Relaxed surfaces of Ag2CdGeO4 (I-4)

Miller indices refer to the conventional cell with roughly a = 6.0 Å, c = 6.4 Å. A slab's termination, or an adsorbate's site, needn't be the most stable one. Unless it was free, the lattice is the bulk crystal's, which may come from another functional.

A (100) slab (6 Ag, 3 Cd, 3 Ge and 12 O atoms), relaxed in RPBE with the first 8 atoms held:
24
Lattice="6.0828 0 0 0 6.6445 0 0 0 22.6688" pbc="T T F"
O 2.087 6.047 10.241
O 4.134 3.92 10.38
Ag 0 0 11.334
Ag 3.041 1.661 11.334
Cd 0 3.322 11.334
Ge 3.041 4.983 11.334
O 1.948 3.92 12.289
O 3.996 6.047 12.427
O 0.702 0.575 7.242
O 5.055 3.177 7.232
Ag 5.942 5.166 7.322
Ge 5.819 1.844 8.162
Ag 2.979 3.431 8.316
Cd 2.554 0.542 8.398
O 4.574 0.892 9.039
O 0.981 2.497 9.324
O 5.102 2.497 13.345
O 1.509 0.892 13.63
Cd 3.529 0.542 14.271
Ag 3.103 3.431 14.352
Ge 0.264 1.844 14.507
Ag 0.141 5.166 15.347
O 5.381 0.575 15.426
O 1.028 3.177 15.437

A (100) slab with C added as an adsorbate (6 Ag, 1 C, 3 Cd, 3 Ge and 12 O atoms), relaxed in RPBE with the first 14 atoms held:
25
Lattice="6.0828 0 0 0 6.6445 0 0 0 22.6688" pbc="T T F"
O 0.702 0.575 5.992
O 5.055 3.177 5.982
Ag 5.942 5.166 6.072
Ge 5.819 1.844 6.912
Cd 2.554 0.542 7.148
Ag 2.979 3.431 7.066
O 4.574 0.892 7.789
O 0.981 2.497 8.074
O 2.087 6.047 8.991
O 4.134 3.92 9.13
Ag 0 0 10.084
Ag 3.041 1.661 10.084
Cd 0 3.322 10.084
Ge 3.041 4.983 10.084
O 1.976 3.897 11.061
O 4.072 6.055 11.092
O 5.272 2.067 11.758
Cd 3.397 0.653 12.842
O 1.304 0.473 13.11
Ge 0.104 1.798 13.291
Ag 2.833 3.99 13.278
O 0.741 3.344 13.941
Ag 5.896 5.399 14.08
O 5.018 0.822 14.304
C 4.259 4.387 14.605

A (100) slab (6 Ag, 3 Cd, 3 Ge and 12 O atoms), relaxed in RPBE with the first 14 atoms held:
24
Lattice="6.0828 0 0 0 6.6445 0 0 0 22.6688" pbc="T T F"
O 0.702 0.575 5.992
O 5.055 3.177 5.982
Ag 5.942 5.166 6.072
Ge 5.819 1.844 6.912
Cd 2.554 0.542 7.148
Ag 2.979 3.431 7.066
O 4.574 0.892 7.789
O 0.981 2.497 8.074
O 2.087 6.047 8.991
O 4.134 3.92 9.13
Ag 0 0 10.084
Ag 3.041 1.661 10.084
Cd 0 3.322 10.084
Ge 3.041 4.983 10.084
O 1.913 3.958 11.01
O 4.163 5.954 11.114
O 5.231 2.422 12.098
O 1.699 0.877 12.324
Cd 3.724 0.468 12.96
Ag 3.232 3.365 13.024
Ge 0.436 1.783 13.229
O 5.573 0.497 14.138
Ag 0.326 5.1 14.07
O 1.194 3.114 14.162

A (100) slab with N added as an adsorbate (6 Ag, 3 Cd, 3 Ge, 1 N and 12 O atoms), relaxed in RPBE with the first 14 atoms held:
25
Lattice="6.0828 0 0 0 6.6445 0 0 0 22.6688" pbc="T T F"
O 0.702 0.575 5.992
O 5.055 3.177 5.982
Ag 5.942 5.166 6.072
Ge 5.819 1.844 6.912
Cd 2.554 0.542 7.148
Ag 2.979 3.431 7.066
O 4.574 0.892 7.789
O 0.981 2.497 8.074
O 2.087 6.047 8.991
O 4.134 3.92 9.13
Ag 0 0 10.084
Ag 3.041 1.661 10.084
Cd 0 3.322 10.084
Ge 3.041 4.983 10.084
O 1.96 3.889 11.018
O 4.042 6.106 11.094
O 5.1 2.749 12.228
O 1.171 0.701 12.307
Cd 3.107 0.031 13.043
Ge 6.014 1.596 13.204
Ag 3.325 3.74 13.302
O 4.947 0.527 14.175
Ag 6.039 5.242 14.253
O 1.174 2.486 14.491
N 1.463 3.77 14.454

A (100) slab with N added as an adsorbate (6 Ag, 3 Cd, 3 Ge, 1 N and 12 O atoms), relaxed in RPBE with the first 14 atoms held:
25
Lattice="6.0828 0 0 0 6.6445 0 0 0 22.6688" pbc="T T F"
O 0.702 0.575 5.992
O 5.055 3.177 5.982
Ag 5.942 5.166 6.072
Ge 5.819 1.844 6.912
Cd 2.554 0.542 7.148
Ag 2.979 3.431 7.066
O 4.574 0.892 7.789
O 0.981 2.497 8.074
O 2.087 6.047 8.991
O 4.134 3.92 9.13
Ag 0 0 10.084
Ag 3.041 1.661 10.084
Cd 0 3.322 10.084
Ge 3.041 4.983 10.084
O 1.908 3.914 10.986
O 4.048 6.08 11.121
O 4.71 2.591 11.863
O 1.269 0.464 12.755
N 4.723 2.291 13.134
Cd 3.315 6.499 13.165
Ge 0.089 1.15 13.884
Ag 2.867 2.623 14.187
O 5.128 6.441 14.526
Ag 5.961 4.383 14.715
O 0.838 2.381 14.986

A (100) slab with N added as an adsorbate (6 Ag, 3 Cd, 3 Ge, 1 N and 12 O atoms), relaxed in RPBE with the first 14 atoms held:
25
Lattice="6.0828 0 0 0 6.6445 0 0 0 22.6688" pbc="T T F"
O 0.702 0.575 5.992
O 5.055 3.177 5.982
Ag 5.942 5.166 6.072
Ge 5.819 1.844 6.912
Cd 2.554 0.542 7.148
Ag 2.979 3.431 7.066
O 4.574 0.892 7.789
O 0.981 2.497 8.074
O 2.087 6.047 8.991
O 4.134 3.92 9.13
Ag 0 0 10.084
Ag 3.041 1.661 10.084
Cd 0 3.322 10.084
Ge 3.041 4.983 10.084
O 1.949 3.888 11
O 4.072 6.034 11.132
O 5.131 2.622 12.12
O 1.179 0.564 12.41
Cd 3.249 0.32 12.958
Ag 3.158 3.216 13.068
Ge 0.085 1.691 13.259
N 1.347 2.879 14.248
O 4.993 0.711 14.263
Ag 5.842 5.428 14.697
O 0.911 3.685 15.155

A (101) slab (12 Ag, 6 Cd, 6 Ge and 24 O atoms), relaxed in r2SCAN with the first 18 atoms held:
48
Lattice="5.9396 0 0 0 8.6708 0 0 0 27.3815" pbc="T T F"
Ag 0 1.417 11.527
Ag 2.97 5.753 11.527
O 1.065 3.617 12.289
O 4.034 7.952 12.289
Cd 2.97 2.568 12.609
Cd 0 6.903 12.609
O 2.018 0.865 13.623
O 4.988 5.201 13.623
O 4.875 2.313 13.676
Ge 0 3.718 13.691
O 1.905 6.649 13.676
Ge 2.97 8.054 13.691
Ag 0 0.533 14.773
Ag 2.97 4.869 14.773
O 0.951 3.742 15.175
O 3.921 8.078 15.175
Ag 2.97 1.684 15.854
Ag 0 6.019 15.854
Ag 2.086 0.782 7.618
O 3.031 2.72 7.734
O 1.366 7.478 7.834
Cd 4.918 1.956 8.526
Cd 3.191 6.523 8.476
O 4.659 8.458 8.563
O 5.173 5.861 9.035
Ge 0.072 7.414 9.054
Ge 2.348 3.189 9.315
O 0.766 2.455 9.486
O 2.252 4.903 9.6
O 3.498 2.413 10.433
Ag 2.862 0.058 10.451
O 0.734 7.843 10.633
Ag 5.787 4.604 10.685
O 4.242 4.569 16.747
O 0.905 7.909 16.722
O 5.1 1.396 16.968
Cd 2.97 7.146 16.983
Cd 0.204 3.278 17.167
O 2.267 2.763 17.828
Ge 5.799 0.06 17.901
Ge 3.186 4.225 18.155
O 2.042 5.557 18.2
O 4.491 7.691 18.463
Ag 2.927 0.759 18.907
Ag 5.917 5.553 18.928
O 0.691 0.684 19.321
O 4.248 4.138 19.561
Ag 5.419 2.386 19.72

A (101) slab (6 Ag, 3 Cd, 3 Ge and 12 O atoms), relaxed in r2SCAN with the first 8 atoms held:
24
Lattice="5.255 0 0 1.8984 4.9001 0 0 0 26.6193" pbc="T T F"
O 5.026 1.134 11.527
Cd 4.815 3.298 11.847
O 2.05 0.114 12.913
Ge 0.289 0.198 12.929
O 1.502 3.475 12.861
Ag 2.917 1.998 14.01
O 4.987 0.969 14.412
Ag 5.544 3.798 15.092
O 3.369 3.951 7.269
Cd 1.385 1.056 7.781
O 5.799 2.819 8.543
Ge 4.046 3.022 8.57
O 3.377 1.391 8.682
Ag 6.655 4.628 9.629
O 3.624 3.838 10.106
Ag 2.236 1.49 10.756
O 3.396 3.386 15.932
Cd 1.086 0.706 16.065
O 2.969 0.85 17.229
Ge 3.678 2.47 17.429
O 5.407 2.137 17.587
Ag 6.319 4.241 17.964
O 2.924 3.266 18.799
Ag 1.405 0.652 19.039

A (001) slab (16 Ag, 8 Cd, 8 Ge and 32 O atoms), relaxed in r2SCAN with the first 20 atoms held:
64
Lattice="8.3998 0 0 0 8.3998 0 0 0 27.0339" pbc="T T F"
Ge 2.1 2.1 11.938
Ag 6.3 2.1 11.938
Ag 2.1 6.3 11.938
Ge 6.3 6.3 11.938
O 3.525 2.02 12.972
O 0.674 2.18 12.972
O 7.725 6.22 12.972
O 4.874 6.38 12.972
Ag 0 0 13.517
Cd 4.2 0 13.517
Cd 0 4.2 13.517
Ag 4.2 4.2 13.517
O 6.22 0.674 14.062
O 6.38 3.525 14.062
O 2.02 4.874 14.062
O 2.18 7.725 14.062
Ag 2.1 2.1 15.096
Ge 6.3 2.1 15.096
Ge 2.1 6.3 15.096
Ag 6.3 6.3 15.096
O 6.016 0.867 7.399
O 2.384 7.533 7.399
Ag 0 0 7.527
Cd 4.2 0 7.534
O 5.887 3.797 8.029
O 2.513 4.603 8.029
Ag 1.071 3.138 8.425
Ag 7.329 5.262 8.425
Ge 6.251 2.183 8.584
Ge 2.148 6.217 8.584
O 7.929 1.812 9.069
O 0.471 6.588 9.069
Cd 4.2 4.2 9.811
O 5.113 2.032 9.937
O 3.287 6.368 9.937
Ag 4.2 0 10.367
Cd 0 0 10.521
Ag 0 4.2 10.758
O 1.978 0.635 10.96
O 2.171 3.577 10.958
O 6.229 4.823 10.958
O 6.422 7.765 10.96
O 7.782 1.996 16.059
O 4.832 2.15 16.073
O 3.567 6.25 16.073
O 0.618 6.403 16.059
Ag 4.2 0 16.314
Ag 0 4.2 16.469
Cd 4.2 4.2 16.651
Cd 0 0 16.824
O 2.198 3.257 17.128
O 6.202 5.142 17.128
O 1.942 0.452 17.803
O 6.458 7.948 17.803
Ge 2.131 2.081 18.456
Ge 6.269 6.319 18.456
Ag 5.236 1.046 18.709
Ag 3.164 7.354 18.709
O 3.618 2.222 19.42
Cd 0 4.2 19.374
O 4.781 6.178 19.42
O 0.751 2.381 19.484
Ag 4.2 4.2 19.527
O 7.648 6.019 19.484

A (100) slab (8 Ag, 4 Cd, 4 Ge and 16 O atoms), relaxed in r2SCAN with the first 12 atoms held:
32
Lattice="5.9396 0 0 0 6.3169 0 0 0 25.4384" pbc="T T F"
Ag 0 0 11.234
Ag 2.97 1.579 11.234
Cd 0 3.158 11.234
Ge 2.97 4.738 11.234
O 1.905 3.704 12.186
O 3.921 5.772 12.299
O 4.988 2.613 13.14
O 1.065 0.545 13.253
Cd 2.97 0 14.204
Ge 0 1.579 14.204
Ag 2.97 3.158 14.204
Ag 0 4.738 14.204
O 0.603 0.471 7.323
O 4.77 2.938 7.347
Ag 5.695 4.831 7.524
Ge 5.59 1.675 8.245
Cd 2.445 0.446 8.418
Ag 2.762 3.294 8.351
O 4.413 0.731 9.162
O 0.911 2.347 9.32
O 1.876 5.617 10.174
O 4.051 3.709 10.32
O 4.858 0.55 15.118
O 1.094 2.459 15.265
O 2.059 5.506 16.118
O 4.496 3.89 16.276
Cd 0.524 3.605 17.02
Ag 0.208 0.135 17.088
Ge 3.319 4.834 17.194
Ag 3.214 1.672 17.915
O 2.367 3.63 18.115
O 4.139 6.097 18.091

A (301) slab (12 Ag, 6 Cd, 6 Ge and 24 O atoms), relaxed in r2SCAN with the first 20 atoms held:
48
Lattice="5.9396 0 0 2.9698 9.9299 0 0 0 26.3883" pbc="T T F"
O 7.004 4.168 10.978
Ag 5.94 1.856 11.251
O 4.988 6.175 11.489
O 3.921 9.441 11.631
Cd 2.97 3.363 11.723
Ge 5.94 4.87 12.196
Ag 2.97 6.377 12.668
O 4.875 3.599 12.794
O 4.034 0.266 12.868
Ag 5.94 7.884 13.14
O 2.018 2.273 13.378
O 6.891 5.538 13.521
Cd 2.97 9.391 13.612
Ge 2.97 0.968 14.085
Ag 5.94 2.475 14.557
O 4.875 9.627 14.683
O 4.034 6.294 14.757
Ag 2.97 3.982 15.029
O 7.958 8.301 15.267
O 3.921 1.636 15.41
O 3.982 2.332 7.172
O 1.962 4.382 8.002
Cd 5.671 1.621 8.151
Ge 2.881 2.919 8.386
Ag 3.052 6.039 8.702
O 1.707 1.69 8.935
Ag 5.847 4.361 8.93
O 3.994 7.937 9.149
O 4.938 0.093 9.595
O 3.989 3.258 9.773
Cd 5.872 7.537 10.024
Ge 2.935 8.765 10.315
Ag 2.899 0.514 10.602
O 7.754 7.558 10.957
Cd 6.024 5.569 15.497
Ge 3.006 7.025 15.968
Ag 6.01 8.361 16.27
O 5.249 3.793 16.406
O 2.006 5.745 16.615
Cd 2.865 2.038 17.212
O 4.001 7.765 17.274
Ag 3.652 9.877 17.451
O 0.856 1.964 17.993
Ge 5.638 3.312 18.06
Ag 5.21 6.286 18.254
Ag 2.659 4.593 18.541
O 4.1 2.836 18.772
O 6.339 4.664 18.941
